Relaxed crystal structures

MgCd2Te3 (Cmc21), relaxed in HSE06:
{"group": "Cmc2_1", "cell": {"a": 13.831, "b": 7.984, "c": 7.558}, "sites": [["Cd", "8b", 0.1662, 0.1675, 0], ["Mg", "4a", 0, 0.3344, 0.4998], ["Te", "4a", 0, 0.3375, 0.1294], ["Te", "8b", 0.1647, 0.1684, 0.6236]]}

CdAlSiAs3 (C2221), relaxed in HSE06:
{"group": "C222_1", "cell": {"a": 16.686, "b": 5.898, "c": 5.744}, "sites": [["Cd", "4a", 0.0883, 0, 0], ["Si", "4a", 0.4187, 0, 0], ["Al", "4a", 0.746, 0, 0], ["As", "4b", 0, 0.7217, 0.25], ["As", "8c", 0.8313, 0.2675, 0.219]]}

YCdAsO (P4/nmm), relaxed in HSE06:
{"group": "P4/nmm", "origin": 2, "cell": {"a": 4.082, "c": 9.109}, "sites": [["Y", "2c", 0.25, 0.25, 0.1104], ["Cd", "2b", 0.75, 0.25, 0.5], ["As", "2c", 0.25, 0.25, 0.7017], ["O", "2a", 0.75, 0.25, 0]]}

CdZn2Te3 (Cmc21), relaxed in HSE06:
{"group": "Cmc2_1", "cell": {"a": 13.304, "b": 7.682, "c": 7.276}, "sites": [["Zn", "8b", 0.1691, 0.164, 0], ["Cd", "4a", 0, 0.3285, 0.4999], ["Te", "4a", 0, 0.3172, 0.1104], ["Te", "8b", 0.1749, 0.1589, 0.6329]]}

Cd2BeTe3 (Cmc21), relaxed in HSE06:
{"group": "Cmc2_1", "cell": {"a": 13.214, "b": 7.641, "c": 7.194}, "sites": [["Cd", "8b", 0.1604, 0.1706, 0], ["Be", "4a", 0, 0.3463, 0.5038], ["Te", "4a", 0, 0.3673, 0.1581], ["Te", "8b", 0.1499, 0.1862, 0.6072]]}

MgCd2ZnTe4 (I-42m), relaxed in HSE06:
{"group": "I-42m", "cell": {"a": 6.45, "c": 12.84}, "sites": [["Zn", "2a", 0, 0, 0], ["Mg", "2b", 0, 0, 0.5], ["Cd", "4d", 0, 0.5, 0.25], ["Te", "8i", 0.2416, 0.2416, 0.1187]]}

CdAlSiAs3 (I-42d), relaxed in HSE06:
{"group": "I-42d", "cell": {"a": 5.823, "c": 33.353}, "sites": [["Al", "4a", 0, 0, 0], ["Al", "4b", 0, 0, 0.5], ["Cd", "8c", 0, 0, 0.1698], ["Si", "8c", 0, 0, 0.6653], ["As", "8d", 0.2747, 0.25, 0.125], ["As", "16e", 0.2718, 0.7782, 0.0406]]}

LiCdGaTe3 (C2221), relaxed in HSE06:
{"group": "C222_1", "cell": {"a": 18.417, "b": 6.504, "c": 6.358}, "sites": [["Li", "4a", 0.0804, 0, 0], ["Ga", "4a", 0.4208, 0, 0], ["Cd", "4a", 0.7451, 0, 0], ["Te", "4b", 0, 0.7346, 0.25], ["Te", "8c", 0.8411, 0.2532, 0.2338]]}

Cd3BeTe4 (Pmn21), relaxed in HSE06:
{"group": "Pmn2_1", "cell": {"a": 8.908, "b": 7.717, "c": 7.335}, "sites": [["Be", "2a", 0, 0.8285, 0], ["Cd", "2a", 0, 0.1549, 0.501], ["Cd", "4b", 0.2479, 0.3285, 0.0044], ["Te", "2a", 0, 0.8237, 0.3354], ["Te", "2a", 0, 0.1277, 0.8879], ["Te", "4b", 0.2729, 0.3207, 0.3901]]}

Cd3BeTe4 (Cmc21), relaxed in HSE06:
{"group": "Cmc2_1", "cell": {"a": 8.965, "b": 15.469, "c": 7.28}, "sites": [["Be", "4a", 0, 0.078, 0], ["Cd", "4a", 0, 0.5842, -0.003], ["Cd", "8b", 0.2629, 0.3348, 0.0052], ["Te", "4a", 0, 0.0671, 0.3456], ["Te", "4a", 0, 0.5871, 0.3827], ["Te", "8b", 0.2236, 0.1591, 0.8933]]}
